Relaxed structures from a DFT study of Er on Al's site in GaAl3P4 (P-43m)

They can include metastable forms and reference structures, such as a clean host or a free molecule. Learned potentials proposed many of the starting structures, and made any amorphous part.

A periodic cell (Al17ErGa6P24, charge +2), relaxed in DD-RSH-CAM:
48
Lattice="-5.4726 -5.4726 5.4726 -5.4726 5.4726 5.4726 -5.4726 0 -10.9453" pbc="T T T"
P -9.553 4.045 -6.858
P -6.918 1.241 -6.739
Al -8.16 -2.744 -5.484
Ga -5.461 -0.065 -5.416
Al -8.21 2.706 -5.437
P -9.396 -4.299 -4.222
P -6.847 -1.417 -4.052
P -4.078 1.334 -4.1
P -9.578 1.359 -4.055
P -12.315 4.088 -4.083
Er -11.117 -2.664 -3.012
Al -8.178 -0.004 -2.699
Al -2.734 -0.033 -2.736
Al -5.443 2.672 -2.744
Al -10.94 2.751 -2.722
P -6.871 -4.117 -1.356
P -4.107 -1.375 -1.37
P -12.287 1.343 -1.387
P -6.819 1.375 -1.357
P -9.569 4.079 -1.353
P -9.524 -1.343 -1.322
Al -8.214 -2.748 0.02
Ga -10.919 0 0.025
Ga -5.484 -0.032 0.001
Al -8.203 2.718 -0.004
P -12.259 -1.425 1.37
P -6.855 -1.376 1.378
P -4.097 1.336 1.382
P -9.582 1.395 1.384
P -6.851 4.072 1.379
Al -5.53 -2.73 2.749
Al -8.204 0.012 2.706
Al -5.458 2.729 2.698
Al -13.614 -0.09 2.764
Al -2.76 -0.051 2.76
Al -10.947 2.706 2.781
P -6.844 -4.136 4.104
P -4.122 -1.429 4.114
P -9.606 -1.311 4.065
P -6.888 1.426 4.062
Al -8.298 -2.817 5.39
Ga -5.407 0.086 5.391
Ga -5.477 5.406 5.45
Ga -10.981 -0.006 5.482
Al -8.217 2.758 5.49
P -7.231 -0.994 6.477
P -9.65 1.43 6.81
Al -8.335 0.11 8.255

A periodic cell (Al17ErGa6P24, charge -2), relaxed in DD-RSH-CAM:
48
Lattice="-5.4726 -5.4726 5.4726 -5.4726 5.4726 5.4726 -5.4726 0 -10.9453" pbc="T T T"
P -7.012 1.197 -6.689
Al -8.169 -2.754 -5.492
Al -8.267 2.719 -5.459
Ga -5.459 -0.066 -5.434
P -9.412 -4.233 -4.195
P -6.844 -1.409 -4.063
P -9.595 1.372 -4.07
Er -11.008 -2.718 -2.733
Al -5.47 -2.736 -2.697
Al -8.151 0.04 -2.733
Al -2.736 -0.015 -2.74
Al -10.96 2.731 -2.744
P -4.092 -1.371 -1.359
P -12.299 1.37 -1.392
P -6.802 1.411 -1.376
P -9.568 4.088 -1.388
P -9.386 -1.253 -1.245
Ga -10.935 0.005 0.013
Ga -5.477 -0.008 -0.001
Al -8.205 2.747 -0.013
Al -8.148 -2.729 0.054
P -12.295 -1.427 1.337
P -9.555 -4.115 1.366
P -1.378 -1.365 1.377
P -6.825 -1.349 1.421
P -9.58 1.402 1.382
P -4.092 1.363 1.361
P -6.849 4.101 1.361
Al -10.919 -2.728 2.712
Al -13.615 -0.069 2.735
Al -8.216 0.024 2.731
Al -2.79 -0.048 2.74
Al -5.464 2.735 2.702
Al -5.5 -2.74 2.767
P -6.867 -4.115 4.107
P -9.592 -1.355 4.059
P -4.13 -1.414 4.128
P -12.321 1.358 4.11
P -6.85 1.416 4.069
Al -8.252 -2.739 5.431
Ga -5.476 0.056 5.438
Ga -10.941 -0.01 5.469
Al -8.203 2.734 5.491
Ga -5.468 5.464 5.46
P -7.039 -1.195 6.684
P -9.626 1.423 6.84
Al -8.267 0.079 8.198
P -9.573 -1.382 9.537
